Relaxed point defects in Ba2Mg3Si4 (C2/m)

Each is one defect in a periodic cell, named by the atoms that it adds and removes. Nearby atoms may have rearranged, and its site needn't be the most stable one. Unless it was free, the lattice is the bulk crystal's, which may come from another functional.

One Mg vacancy (Ba16Mg23Si32), relaxed in r2SCAN:
71
Lattice="0 -9.2548 0 -12.0918 0 -0.0144 -22.8368 0 -15.6475" pbc="T T T"
Si -29.714 -4.627 -14.771
Si -29.674 0 -14.772
Si -23.653 -6.911 -14.743
Si -23.653 -2.344 -14.743
Ba -27.101 -6.939 -14.266
Ba -27.101 -2.315 -14.266
Ba -21.06 0 -14.288
Ba -21.055 -4.627 -14.242
Mg -30.363 -6.941 -13.245
Mg -24.337 -4.627 -13.214
Mg -30.363 -2.314 -13.245
Mg -24.319 0 -13.237
Si -22.829 -6.946 -12.457
Si -28.879 -4.627 -12.469
Si -22.829 -2.309 -12.457
Si -28.871 0 -12.475
Si -20.519 -6.945 -11.674
Si -26.572 -4.627 -11.663
Si -20.519 -2.31 -11.674
Si -26.561 0 -11.684
Mg -19.136 0 -11.058
Mg -25.189 -6.941 -11.043
Mg -19.143 -4.627 -11.042
Mg -25.189 -2.314 -11.043
Ba -16.558 -6.942 -9.937
Ba -22.602 -4.627 -9.926
Ba -16.558 -2.313 -9.937
Ba -22.606 0 -9.935
Mg -20.022 -6.945 -8.912
Mg -13.974 -4.627 -8.89
Mg -20.022 -2.31 -8.912
Mg -13.965 0 -8.882
Si -12.562 -6.946 -8.281
Si -18.621 -4.627 -8.303
Si -12.562 -2.309 -8.281
Si -18.598 0 -8.343
Si -16.302 -4.627 -7.364
Si -16.299 0 -7.365
Si -22.345 -6.948 -7.345
Si -22.345 -2.306 -7.345
Mg -20.901 0 -6.766
Mg -14.887 -6.942 -6.741
Mg -20.949 -4.627 -6.742
Mg -14.887 -2.313 -6.741
Ba -18.357 -6.947 -5.743
Ba -12.283 -4.627 -5.707
Ba -18.357 -2.308 -5.743
Ba -12.253 0 -5.636
Mg -15.803 -4.627 -4.622
Mg -15.756 0 -4.613
Mg -9.739 -6.991 -4.549
Mg -9.739 -2.263 -4.549
Si -8.298 0 -4.051
Si -14.402 -6.921 -3.982
Si -8.392 -4.627 -3.969
Si -14.402 -2.334 -3.982
Si -12.113 -6.864 -3.164
Si -6.089 -4.627 -3.207
Si -12.113 -2.39 -3.164
Si -6.034 0 -3.243
Mg -4.574 -6.95 -2.439
Mg -10.657 -4.627 -2.418
Mg -4.574 -2.305 -2.439
Ba -13.733 0 -1.471
Ba -7.892 -6.993 -1.449
Ba -13.934 -4.627 -1.401
Ba -7.892 -2.261 -1.449
Si -11.344 -6.879 -0.912
Si -5.289 -4.627 -0.92
Si -11.344 -2.376 -0.912
Si -5.237 0 -0.93
